Relaxed structures from a DFT study of the (31-41) twin boundary in hcp Os

They can include metastable forms and reference structures, such as a clean host or a free molecule. Learned potentials proposed many of the starting structures, and made any amorphous part.

One form of the boundary (Os72), relaxed in r2SCAN:
72
Lattice="5.1125 0 0 0.0197 8.4331 0 0 0 24.1062" pbc="T T T"
Os 5.108 6.419 0.323
Os 1.081 3.986 0.427
Os 1.434 0.202 0.944
Os 2.54 6.202 1.051
Os 2.912 2.434 1.633
Os 4.017 8.413 1.747
Os 4.36 4.647 2.24
Os 0.34 2.206 2.322
Os 1.818 4.413 3.048
Os 0.715 6.851 2.953
Os 2.154 0.635 3.543
Os 3.254 6.621 3.658
Os 3.645 2.873 4.206
Os 4.732 0.472 4.309
Os 5.09 5.076 4.809
Os 1.092 2.628 4.881
Os 1.46 7.321 5.536
Os 2.52 4.88 5.75
Os 2.897 1.074 6.074
Os 4.033 7.089 6.125
Os 1.517 2.899 7.312
Os 0.409 5.321 7.355
Os 0.003 0.679 7.626
Os 4.059 3.138 7.886
Os 2.575 0.885 8.623
Os 3.715 6.878 8.559
Os 2.241 4.722 9.117
Os 1.149 7.122 9.219
Os 0.735 2.426 9.763
Os 4.773 4.876 9.877
Os 4.417 0.229 10.383
Os 3.312 2.663 10.471
Os 2.959 6.449 11.102
Os 1.845 0.462 11.187
Os 1.5 4.222 11.677
Os 0.419 6.678 11.796
Os 0.024 2.014 12.376
Os 4.051 4.447 12.48
Os 3.698 8.231 12.997
Os 2.592 2.231 13.104
Os 2.221 5.999 13.686
Os 1.116 0.02 13.8
Os 0.773 3.786 14.293
Os 4.792 6.228 14.375
Os 4.417 1.583 15.006
Os 3.314 4.021 15.101
Os 2.978 7.798 15.597
Os 1.879 1.812 15.711
Os 1.487 5.56 16.259
Os 0.4 7.961 16.362
Os 0.043 3.357 16.863
Os 4.04 5.805 16.934
Os 3.672 1.112 17.589
Os 2.612 3.553 17.803
Os 2.235 7.359 18.127
Os 1.099 1.344 18.178
Os 4.724 3.112 19.408
Os 3.615 5.534 19.365
Os 5.129 7.754 19.679
Os 1.073 5.295 19.94
Os 1.417 1.555 20.612
Os 2.557 7.548 20.676
Os 2.892 3.711 21.17
Os 3.983 1.311 21.272
Os 4.397 6.007 21.816
Os 0.36 3.557 21.93
Os 0.715 8.205 22.436
Os 1.82 5.77 22.524
Os 2.174 1.984 23.155
Os 3.288 7.972 23.24
Os 3.632 4.211 23.73
Os 4.713 1.755 23.849

One form of the boundary (Os152), relaxed in r2SCAN:
152
Lattice="5.1322 8.4331 0 -5.0928 8.4331 0 0 0 25.3884" pbc="T T T"
Os -0.533 1.005 0.074
Os -0.514 9.434 0.076
Os -0.168 5.656 0.594
Os -0.14 14.097 0.586
Os 0.905 3.219 0.701
Os 0.94 11.658 0.678
Os -3.812 7.862 1.299
Os 1.306 7.881 1.279
Os -2.72 5.417 1.395
Os 2.386 5.441 1.403
Os -2.359 10.096 1.884
Os 2.746 10.11 1.882
Os -1.251 7.646 1.983
Os 3.84 7.655 1.978
Os -0.892 12.308 2.549
Os -0.912 3.867 2.612
Os 0.212 9.896 2.643
Os 0.189 1.453 2.666
Os 0.553 6.07 3.222
Os 0.577 14.526 3.175
Os 1.623 3.618 3.322
Os 1.638 12.044 3.319
Os -1.998 5.947 3.948
Os 2.044 8.316 3.86
Os -3.069 8.362 3.863
Os 3.169 5.919 3.992
Os -1.59 10.546 4.432
Os 3.47 10.487 4.435
Os -0.488 8.118 4.504
Os 4.616 8.095 4.495
Os -0.174 4.375 5.234
Os 0.914 1.868 5.597
Os 2.407 4.075 5.722
Os -3.818 6.514 5.706
Os 1.295 6.514 5.707
Os 2.427 12.508 5.692
Os 0.934 10.302 5.817
Os -0.154 12.808 6.179
Os -0.496 8.095 6.918
Os 4.625 8.118 6.909
Os -1.642 10.487 6.979
Os 3.523 10.546 6.981
Os -1.943 5.919 7.421
Os 3.115 5.947 7.465
Os -3.068 8.316 7.554
Os 2.043 8.362 7.55
Os 1.619 3.611 8.095
Os 1.642 12.051 8.092
Os 0.558 6.093 8.238
Os 0.573 14.503 8.191
Os 0.209 9.886 8.748
Os 0.192 1.462 8.771
Os -0.892 12.3 8.802
Os -0.912 3.874 8.865
Os 3.861 7.646 9.431
Os -1.273 7.655 9.436
Os -2.367 10.11 9.531
Os 2.754 10.096 9.529
Os -2.727 5.441 10.011
Os 2.393 5.417 10.019
Os -3.806 7.881 10.135
Os 1.3 7.862 10.115
Os 0.92 3.225 10.736
Os 0.925 11.653 10.713
Os -0.16 5.664 10.828
Os -0.149 14.089 10.82
Os -0.533 1.001 11.338
Os -0.513 9.438 11.339
Os -1.642 3.443 11.422
Os -1.623 11.875 11.458
Os -2.001 7.213 12
Os 3.106 7.207 11.991
Os -3.072 9.653 12.108
Os 2.046 9.66 12.117
Os 1.682 13.424 12.65
Os 1.662 4.99 12.686
Os 0.553 7.433 12.77
Os 0.572 15.861 12.769
Os 0.179 2.769 13.28
Os 0.208 11.211 13.288
Os -0.9 5.208 13.372
Os -0.865 13.647 13.395
Os -1.267 8.985 13.973
Os 3.852 9.004 13.993
Os -2.346 11.425 14.097
Os 2.759 11.449 14.089
Os -2.706 6.756 14.577
Os 2.398 6.77 14.578
Os -3.8 9.211 14.672
Os 1.291 9.221 14.677
Os 0.931 4.559 15.243
Os -0.173 6.971 15.337
Os 0.951 12.999 15.306
Os -0.15 15.413 15.36
Os -0.538 2.34 15.869
Os -0.514 10.796 15.916
Os -1.599 4.822 16.013
Os -1.583 13.248 16.016
Os 3.109 8.505 16.558
Os -2.005 8.55 16.554
Os 2.037 10.919 16.643
Os -3.13 10.948 16.687
Os 1.629 6.32 17.127
Os -3.431 6.379 17.129
Os 0.527 8.748 17.198
Os -4.577 8.772 17.189
Os 0.214 12.491 17.929
Os -0.875 14.998 18.291
Os -2.388 4.358 18.386
Os -1.255 10.352 18.402
Os 3.857 10.352 18.401
Os -2.368 12.791 18.416
Os -0.894 6.565 18.511
Os 0.194 4.058 18.874
Os -4.585 8.748 19.604
Os 0.536 8.772 19.613
Os -3.484 6.32 19.676
Os 1.682 6.379 19.673
Os 1.983 10.948 20.115
Os -2.004 8.505 20.244
Os 3.108 8.55 20.248
Os -3.075 10.919 20.16
Os -1.603 4.815 20.786
Os -1.579 13.255 20.789
Os -0.533 2.363 20.886
Os -0.518 10.774 20.933
Os -0.169 6.98 21.442
Os 0.932 4.566 21.496
Os -0.153 15.404 21.465
Os 0.951 12.992 21.559
Os -3.822 9.221 22.125
Os 1.312 9.211 22.13
Os -2.714 6.77 22.224
Os 2.406 6.756 22.225
Os -2.353 11.449 22.713
Os 2.766 11.425 22.705
Os -1.261 9.004 22.809
Os 3.846 8.985 22.829
Os -0.885 5.214 23.407
Os -0.881 13.641 23.43
Os 0.188 2.777 23.514
Os 0.199 11.202 23.522
Os 0.553 7.428 24.033
Os 0.573 15.866 24.032
Os 1.682 13.423 24.116
Os 1.663 4.991 24.153
Os -3.067 9.66 24.685
Os 2.041 9.653 24.694
Os -2.006 7.207 24.811
Os 3.111 7.213 24.802
Os -1.643 3.442 25.344
Os -1.623 11.876 25.38

One form of the boundary (Os76), relaxed in r2SCAN:
76
Lattice="5.1125 0 0 0.0197 8.4331 0 0 0 25.4307" pbc="T T T"
Os 3.875 2.417 0.285
Os 4.98 8.401 0.39
Os 0.223 4.657 0.93
Os 1.323 2.216 1.052
Os 1.706 6.858 1.599
Os 2.78 4.411 1.686
Os 3.139 0.648 2.213
Os 4.262 6.647 2.376
Os 0.572 0.434 2.928
Os 4.599 2.864 2.911
Os 0.958 5.059 3.546
Os 2.047 2.636 3.682
Os 2.385 7.302 4.147
Os 3.504 4.856 4.292
Os 3.862 1.096 4.755
Os 4.976 7.134 4.988
Os 1.305 0.839 5.536
Os 0.256 3.272 5.522
Os 1.768 5.548 6.048
Os 2.799 3.048 6.413
Os 4.382 5.287 6.738
Os 4.261 0.629 7.201
Os 2.736 6.987 7.859
Os 1.685 0.961 7.976
Os 1.214 4.588 8.412
Os 0.162 7.07 8.569
Os 4.895 2.44 9.083
Os 3.812 4.876 9.233
Os 3.455 0.263 9.792
Os 2.316 2.68 9.86
Os 1.989 6.444 10.369
Os 0.882 0.464 10.507
Os 0.526 4.237 11.071
Os 4.557 6.66 11.123
Os 4.188 2.035 11.673
Os 3.08 4.465 11.823
Os 2.726 8.218 12.343
Os 1.631 2.242 12.437
Os 1.257 6.017 13
Os 0.152 0.032 13.106
Os 4.91 3.776 13.645
Os 3.81 6.217 13.767
Os 3.426 1.575 14.315
Os 2.352 4.022 14.402
Os 1.993 7.785 14.928
Os 0.871 1.786 15.091
Os 0.533 5.569 15.627
Os 4.56 7.999 15.643
Os 4.174 3.374 16.262
Os 3.085 5.797 16.397
Os 2.747 1.131 16.863
Os 1.628 3.577 17.008
Os 1.27 7.337 17.47
Os 0.156 1.3 17.703
Os 4.877 5.161 18.238
Os 3.828 7.594 18.251
Os 3.364 2.885 18.764
Os 2.333 5.385 19.129
Os 0.751 3.146 19.454
Os 0.871 7.805 19.916
Os 2.397 1.446 20.575
Os 3.448 7.473 20.691
Os 3.918 3.845 21.128
Os 4.97 1.363 21.284
Os 0.237 5.993 21.798
Os 1.32 3.557 21.948
Os 1.678 8.17 22.508
Os 2.816 5.753 22.575
Os 3.143 1.99 23.084
Os 4.25 7.97 23.222
Os 0.575 1.773 23.838
Os 4.606 4.196 23.787
Os 0.944 6.398 24.388
Os 2.053 3.968 24.539
Os 2.406 0.215 25.058
Os 3.501 6.192 25.152

One form of the boundary (Os76), relaxed in r2SCAN:
76
Lattice="5.1125 0 0 0.0197 8.4331 0 0 0 25.4312" pbc="T T T"
Os 3.882 6.631 0.286
Os 4.967 4.183 0.392
Os 0.21 0.439 0.932
Os 1.329 6.431 1.053
Os 1.693 2.64 1.601
Os 2.767 0.193 1.688
Os 3.146 4.863 2.215
Os 4.249 2.429 2.378
Os 0.579 4.649 2.93
Os 4.606 7.079 2.914
Os 0.945 0.841 3.548
Os 2.054 6.851 3.683
Os 2.372 3.084 4.15
Os 3.491 0.639 4.294
Os 3.869 5.311 4.757
Os 4.963 2.915 4.99
Os 1.311 5.054 5.537
Os 0.261 7.486 5.523
Os 1.756 1.331 6.051
Os 2.804 7.263 6.413
Os 4.371 1.068 6.741
Os 4.273 4.848 7.204
Os 2.728 2.772 7.86
Os 1.697 5.178 7.978
Os 1.207 0.372 8.415
Os 0.154 2.855 8.57
Os 4.908 6.658 9.085
Os 3.805 0.661 9.236
Os 3.467 4.481 9.794
Os 2.329 6.898 9.862
Os 1.982 2.229 10.371
Os 0.894 4.682 10.508
Os 0.519 0.022 11.074
Os 4.55 2.445 11.125
Os 4.201 6.253 11.675
Os 3.073 0.25 11.826
Os 2.719 4.003 12.345
Os 1.644 6.46 12.439
Os 1.25 1.802 13.002
Os 0.165 4.25 13.108
Os 4.922 7.994 13.648
Os 3.803 2.002 13.769
Os 3.439 5.794 14.317
Os 2.365 8.24 14.404
Os 1.986 3.57 14.93
Os 0.883 6.004 15.093
Os 0.526 1.354 15.629
Os 4.553 3.784 15.645
Os 4.187 7.592 16.264
Os 3.078 1.582 16.399
Os 2.76 5.349 16.865
Os 1.641 7.794 17.01
Os 1.263 3.122 17.472
Os 0.169 5.518 17.706
Os 4.871 0.947 18.239
Os 3.821 3.379 18.252
Os 3.376 7.102 18.767
Os 2.328 1.17 19.129
Os 0.761 7.365 19.457
Os 0.859 3.585 19.919
Os 2.404 5.661 20.576
Os 3.435 3.255 20.693
Os 3.925 8.061 21.131
Os 4.978 5.578 21.286
Os 0.224 1.775 21.801
Os 1.327 7.772 21.951
Os 1.665 3.952 22.51
Os 2.804 1.535 22.578
Os 3.15 6.205 23.086
Os 4.238 3.752 23.224
Os 0.582 5.988 23.841
Os 4.613 8.411 23.79
Os 0.932 2.18 24.391
Os 2.06 8.183 24.541
Os 2.413 4.43 25.061
Os 3.488 1.974 25.155

The cleaved cell (Os72, net moment 1.4 μB), relaxed in r2SCAN:
72
Lattice="5.1125 0 0 0.0197 8.4331 0 0 0 37.1066" pbc="T T F"
Os 1.5 2.862 7.113
Os 0.338 5.243 7.206
Os 0.002 0.75 7.682
Os 4.054 3.157 7.731
Os 3.706 6.89 8.282
Os 2.573 0.837 8.371
Os 2.183 4.708 8.88
Os 1.13 7.1 8.972
Os 0.731 2.428 9.538
Os 4.735 4.865 9.654
Os 4.397 0.21 10.185
Os 3.277 2.654 10.297
Os 2.938 6.441 10.84
Os 1.833 0.444 10.952
Os 1.469 4.223 11.482
Os 0.393 6.669 11.594
Os 0.007 1.997 12.159
Os 4.023 4.435 12.259
Os 3.668 8.216 12.784
Os 2.567 2.221 12.887
Os 2.196 5.987 13.464
Os 1.092 0.001 13.587
Os 0.745 3.771 14.076
Os 4.768 6.22 14.158
Os 4.391 1.569 14.794
Os 3.287 4.005 14.892
Os 2.95 7.788 15.39
Os 1.852 1.804 15.504
Os 1.462 5.545 16.046
Os 0.373 7.947 16.149
Os 0.019 3.346 16.647
Os 4.013 5.791 16.713
Os 3.651 1.099 17.378
Os 2.589 3.548 17.604
Os 2.204 7.341 17.912
Os 1.079 1.329 17.963
Os 3.645 5.546 19.144
Os 4.75 3.125 19.195
Os 0.042 7.765 19.502
Os 1.104 5.316 19.729
Os 1.447 1.575 20.394
Os 2.585 7.563 20.46
Os 2.92 3.73 20.957
Os 4.009 1.328 21.061
Os 4.419 6.021 21.603
Os 0.384 3.571 21.717
Os 0.741 8.221 22.215
Os 1.844 5.785 22.313
Os 2.202 2.004 22.948
Os 3.311 7.988 23.03
Os 3.658 4.217 23.519
Os 4.743 1.771 23.642
Os 0.021 6.438 24.22
Os 1.102 4 24.322
Os 1.457 0.219 24.848
Os 2.573 6.214 24.947
Os 2.939 2.452 25.512
Os 4.016 0.006 25.625
Os 4.399 4.661 26.154
Os 0.372 2.225 26.267
Os 0.731 6.87 26.809
Os 1.85 4.426 26.921
Os 2.168 0.648 27.453
Os 3.297 6.645 27.568
Os 3.676 2.883 28.135
Os 4.73 0.491 28.226
Os 0.026 5.054 28.735
Os 1.14 2.674 28.824
Os 2.568 4.966 29.425
Os 1.507 7.373 29.375
Os 2.884 1.026 29.901
Os 4.066 7.079 29.994
